Relaxed surfaces of HgTe2Na4 (P4/mmm)

Miller indices refer to the conventional cell with roughly a = 5.2 Å, c = 7.4 Å. A slab's termination, or an adsorbate's site, needn't be the most stable one. Unless it was free, the lattice is the bulk crystal's, which may come from another functional.

A (101) slab (8 Hg, 32 Na and 16 Te atoms), relaxed in r2SCAN+rVV10:
56
Lattice="9.0683 0 0 0 10.4933 0 0 0 31.9374" pbc="T T F"
Hg 9.043 0 7.1
Na 6.001 0 8.588
Na 1.486 2.633 8.615
Na 6.011 5.247 8.608
Na 1.486 7.861 8.615
Te 2.944 0 9.539
Te 7.56 2.627 9.465
Te 2.953 5.247 9.523
Te 7.56 7.866 9.465
Na 9.021 0 10.607
Na 4.496 2.628 10.605
Na 9.037 5.247 10.587
Na 4.496 7.865 10.605
Hg 5.989 0 11.733
Hg 6.015 5.247 11.736
Na 2.954 0 12.731
Na 7.562 2.622 12.709
Na 2.963 5.247 12.714
Na 7.562 7.872 12.709
Te 9.029 0 13.824
Te 4.519 2.622 13.826
Te 9.035 5.247 13.818
Te 4.519 7.872 13.826
Na 6.034 0 14.929
Na 1.469 2.623 14.884
Na 6.038 5.247 14.925
Na 1.469 7.87 14.884
Hg 2.994 0 15.978
Hg 3 5.247 15.959
Na 9.025 0 17.012
Na 9.029 5.247 17.008
Na 4.525 2.624 17.053
Na 4.525 7.87 17.053
Te 6.028 0 18.12
Te 1.476 2.625 18.112
Te 6.034 5.247 18.114
Te 1.476 7.868 18.112
Na 3.032 0 19.223
Na 7.5 2.625 19.228
Na 3.04 5.247 19.207
Na 7.5 7.868 19.228
Hg 9.047 0 20.202
Hg 0.005 5.247 20.205
Na 1.498 2.618 21.332
Na 6.041 5.247 21.331
Na 1.498 7.875 21.332
Na 6.026 0 21.351
Te 3.041 0 22.415
Te 3.05 5.247 22.399
Te 7.502 2.62 22.472
Te 7.502 7.874 22.472
Na 9.052 0 23.329
Na 4.508 2.614 23.322
Na 9.061 5.247 23.349
Na 4.508 7.879 23.322
Hg 6.019 5.247 24.837

A (101) slab (4 Hg, 16 Na and 8 Te atoms), relaxed in r2SCAN+rVV10 with the first 14 atoms held:
28
Lattice="5.2467 0 0 0 9.0683 0 0 0 30.8731" pbc="T T F"
Na 2.623 4.513 11.7
Na 0 9.032 11.689
Te 2.623 1.479 12.765
Te 0 6.014 12.765
Na 0 2.995 13.84
Na 2.623 7.514 13.829
Hg 0 9.03 14.904
Na 2.623 1.478 15.98
Na 0 5.996 15.969
Te 0 2.978 17.044
Te 2.623 7.512 17.044
Na 2.623 4.478 18.108
Na 0 9.028 18.119
Hg 0 5.994 19.184
Na 0 2.998 7.571
Na 2.623 7.528 7.633
Te 2.623 4.536 8.42
Te 0 9.002 8.481
Na 2.623 1.48 9.55
Na 0 6.013 9.548
Hg 0 2.997 10.678
Na 0 2.965 20.248
Na 2.623 7.524 20.258
Te 0 9.057 21.334
Te 2.623 4.455 21.374
Na 2.623 1.456 22.285
Na 0 6.003 22.317
Hg 0 2.97 23.781

A (100) slab (6 Hg, 24 Na and 12 Te atoms), relaxed in r2SCAN+rVV10:
42
Lattice="5.2467 0 0 0 14.7928 0 0 0 30.56" pbc="T T F"
Na 0 5.654 7.593
Te 2.623 7.396 7.555
Na 0 9.139 7.593
Hg 0 0 9.483
Na 2.623 2.082 10.029
Na 2.623 12.71 10.029
Te 0 3.732 10.115
Te 0 11.061 10.115
Na 2.623 5.6 10.157
Hg 0 7.396 10.217
Na 2.623 9.193 10.157
Te 2.623 0 12.367
Na 0 1.847 12.59
Na 0 12.946 12.59
Na 0 5.513 12.729
Na 0 9.28 12.729
Te 2.623 7.396 12.872
Na 2.623 1.874 15.127
Na 2.623 12.919 15.127
Hg 0 0 15.193
Te 0 3.698 15.28
Te 0 11.095 15.28
Na 2.623 5.523 15.433
Hg 0 7.396 15.367
Na 2.623 9.27 15.433
Te 2.623 0 17.688
Na 0 1.884 17.831
Na 0 12.909 17.831
Na 0 5.549 17.97
Na 0 9.243 17.97
Te 2.623 7.396 18.193
Hg 0 0 20.343
Na 2.623 1.796 20.403
Te 0 3.665 20.445
Te 0 11.128 20.445
Na 2.623 12.997 20.403
Na 2.623 5.314 20.531
Na 2.623 9.479 20.531
Hg 0 7.396 21.077
Te 2.623 0 23.005
Na 0 1.743 22.967
Na 0 13.05 22.967

A (201) slab (5 Hg, 20 Na and 10 Te atoms), relaxed in r2SCAN+rVV10 with the first 12 atoms held:
35
Lattice="5.2467 0 0 0 15.6957 0 0 0 27.1821" pbc="T T F"
Te 2.623 6.094 11.734
Hg 0 13.942 11.734
Na 0 7.846 12.355
Na 2.623 15.694 12.355
Te 0 1.732 12.97
Na 2.623 3.465 13.585
Na 0 11.313 13.585
Hg 0 5.217 14.206
Te 2.623 13.065 14.206
Na 2.623 6.969 14.827
Na 0 14.817 14.827
Te 0 8.703 15.442
Na 2.623 1.655 7.61
Te 0 3.298 8.176
Na 2.623 4.858 8.748
Na 0 13.046 8.745
Hg 0 6.969 8.925
Te 2.623 14.714 9.187
Na 0 0.764 9.892
Na 2.623 8.816 10.071
Te 0 10.424 10.562
Na 0 4.261 11.113
Na 2.623 12.199 11.143
Na 0 2.559 16.024
Na 2.623 10.479 16.114
Hg 0 12.275 16.608
Te 2.623 4.321 16.709
Na 0 5.981 17.181
Na 2.623 13.978 17.299
Te 0 0.07 17.905
Na 2.623 1.695 18.423
Na 0 9.878 18.534
Te 2.623 11.412 19.167
Hg 0 3.564 19.444
Na 0 13.114 19.666

A (112) slab (4 Hg, 16 Na and 8 Te atoms), relaxed in r2SCAN+rVV10:
28
Lattice="7.4199 0 0 0 10.4767 0 0 0 22.691" pbc="T T F"
Hg 0 5.21 7.077
Na 2.017 2.606 7.471
Na 5.403 2.606 7.471
Na 2.03 7.825 7.525
Na 5.39 7.825 7.525
Te 3.71 10.431 7.508
Te 3.71 5.239 7.564
Te 0 2.633 9.908
Te 0 7.785 9.915
Na 1.866 10.432 10.017
Na 5.554 10.432 10.017
Hg 3.71 2.58 10.146
Na 1.868 5.224 10.077
Na 5.552 5.224 10.077
Hg 0 10.458 12.545
Na 1.842 7.814 12.614
Na 5.578 7.814 12.614
Na 1.844 2.605 12.674
Na 5.576 2.605 12.674
Te 3.71 5.252 12.776
Te 3.71 10.405 12.783
Te 0 7.799 15.127
Te 0 2.607 15.183
Na 1.68 5.213 15.166
Na 5.74 5.213 15.166
Na 1.693 10.432 15.22
Na 5.727 10.432 15.22
Hg 3.71 7.828 15.614
